Relaxed structures: F-43m ZnTe(110) on R-3m RbTbSe2(10-14)

3 cells of ZnTe(110) on 2 of RbTbSe2(10-14), with [1-10] along [1-210]; the film is strained by +1.7% and −2.0% in the plane and −0.2% along its normal. The learned potential PET-MAD placed the film on the substrate, for up to three pairs of terminations. DFT then relaxed up to 6 Å on each side of the interface, with the rest of the substrate held and the rest of the film rigid, and the same atoms of each slab alone.

The interface (12 Rb, 24 Se, 12 Tb, 27 Te and 27 Zn atoms), relaxed in r2SCAN+rVV10:
102
Lattice="4.2151 0 0 0 18.5577 0 0 0 50.4" pbc="T T F"
Se 0.002 2.417 7.149
Rb 2.113 8.933 7.142
Se 0.002 11.695 7.149
Rb 2.113 18.212 7.142
Tb 2.106 4.225 7.628
Se 0 6.226 7.593
Tb 2.106 13.504 7.628
Se 0 15.505 7.593
Se 2.107 4.298 10.384
Se 2.107 13.577 10.384
Rb 0.001 1.586 10.457
Tb 4.213 6.304 10.474
Rb 0.001 10.864 10.457
Tb 4.213 15.583 10.474
Se 2.106 8.229 10.685
Se 2.106 17.508 10.685
Se 0 6.203 13.381
Se 0 15.482 13.381
Rb 2.108 3.535 13.596
Tb 2.108 8.174 13.596
Rb 2.108 12.813 13.596
Tb 2.108 17.453 13.596
Se 0 0.866 13.811
Se 0 10.144 13.811
Se 2.108 8.118 16.488
Se 2.108 17.397 16.488
Tb 0 0.81 16.704
Rb 0 5.449 16.704
Tb 0 10.089 16.704
Rb 0 14.728 16.704
Se 2.108 2.78 16.919
Se 2.108 12.059 16.919
Se 0 10.013 19.546
Se 0.002 0.747 19.601
Tb 2.113 2.732 19.83
Tb 2.108 11.928 19.77
Rb 2.11 7.464 19.875
Rb 2.111 16.573 19.874
Se 0.005 4.71 20.028
Se 0 13.956 20.087
Se 2.106 11.633 22.531
Se 2.121 2.728 22.749
Rb 0.074 18.47 22.8
Tb 0.01 4.688 22.862
Tb 4.213 13.511 22.906
Se 2.113 6.729 23.133
Rb 0.001 9.339 23.709
Se 2.105 15.335 23.701
Zn 2.105 6.77 25.665
Zn 2.1 13.925 25.77
Te 4.207 12.314 25.858
Te 4.213 5.32 26
Te 4.168 18.127 26.083
Zn 2.06 0.863 26.657
Te 2.098 8.846 27.649
Zn 4.206 10.498 27.84
Te 2.087 15.119 28.133
Zn 4.194 16.611 28.218
Te 2.091 2.757 28.334
Zn 4.2 4.263 28.337
Zn 2.093 7.534 30.05
Te 4.2 11.9 30.139
Zn 2.092 13.494 30.212
Zn 2.095 1.116 30.343
Te 4.2 5.952 30.282
Te 4.202 18.177 30.302
Te 2.094 2.714 32.373
Zn 4.202 4.279 32.373
Te 2.094 8.9 32.373
Zn 4.202 10.465 32.373
Te 2.094 15.086 32.373
Zn 4.202 16.651 32.373
Zn 2.094 1.186 34.521
Te 4.201 5.807 34.521
Zn 2.094 7.372 34.521
Te 4.201 11.993 34.521
Zn 2.094 13.558 34.521
Te 4.201 18.179 34.521
Te 2.094 2.714 36.669
Zn 4.202 4.279 36.669
Te 2.094 8.9 36.669
Zn 4.202 10.465 36.669
Te 2.094 15.086 36.669
Zn 4.202 16.651 36.669
Zn 2.094 1.176 38.787
Te 4.2 5.791 38.828
Zn 2.094 7.362 38.787
Te 4.2 11.976 38.828
Zn 2.094 13.548 38.787
Te 4.2 18.162 38.828
Te 2.089 2.726 40.925
Te 2.089 8.912 40.925
Te 2.089 15.098 40.925
Zn 4.199 4.302 41.039
Zn 4.199 10.488 41.039
Zn 4.199 16.674 41.039
Zn 2.084 0.723 42.542
Zn 2.084 6.909 42.542
Zn 2.084 13.095 42.542
Te 4.193 5.657 43.288
Te 4.193 11.843 43.288
Te 4.193 18.029 43.288

The strained slab of F-43m ZnTe(110) alone (27 Te and 27 Zn atoms), relaxed in r2SCAN+rVV10:
54
Lattice="4.2151 0 0 0 18.5577 0 0 0 30.72" pbc="T T F"
Te 4.201 5.644 6.593
Te 4.201 11.829 6.593
Te 4.201 18.015 6.592
Zn 2.092 0.71 7.338
Zn 2.092 6.898 7.337
Zn 2.092 13.082 7.337
Zn 4.205 4.292 8.845
Zn 4.205 10.478 8.845
Zn 4.205 16.663 8.845
Te 2.096 2.716 8.956
Te 2.096 8.903 8.955
Te 2.096 15.087 8.955
Zn 2.099 1.168 11.097
Te 4.206 5.784 11.051
Zn 2.099 7.354 11.097
Te 4.206 11.971 11.051
Zn 2.099 13.54 11.097
Te 4.206 18.156 11.051
Te 2.098 2.711 13.213
Zn 4.207 4.276 13.213
Te 2.098 8.897 13.213
Zn 4.207 10.462 13.213
Te 2.098 15.083 13.213
Zn 4.207 16.648 13.213
Zn 2.099 1.183 15.36
Te 4.206 5.804 15.36
Zn 2.099 7.369 15.36
Te 4.206 11.99 15.36
Zn 2.099 13.555 15.36
Te 4.206 18.176 15.36
Te 2.098 2.711 17.508
Zn 4.207 4.276 17.508
Te 2.098 8.897 17.508
Zn 4.207 10.462 17.508
Te 2.098 15.083 17.508
Zn 4.207 16.648 17.508
Zn 2.099 1.173 19.626
Zn 2.099 7.359 19.626
Zn 2.099 13.545 19.626
Te 4.205 5.788 19.668
Te 4.205 11.974 19.668
Te 4.205 18.16 19.668
Te 2.094 2.723 21.764
Te 2.094 8.909 21.764
Te 2.094 15.095 21.764
Zn 4.204 4.3 21.879
Zn 4.204 10.485 21.879
Zn 4.204 16.671 21.879
Zn 2.089 0.72 23.382
Zn 2.089 6.906 23.382
Zn 2.089 13.092 23.382
Te 4.198 5.654 24.128
Te 4.198 11.84 24.128
Te 4.198 18.026 24.128
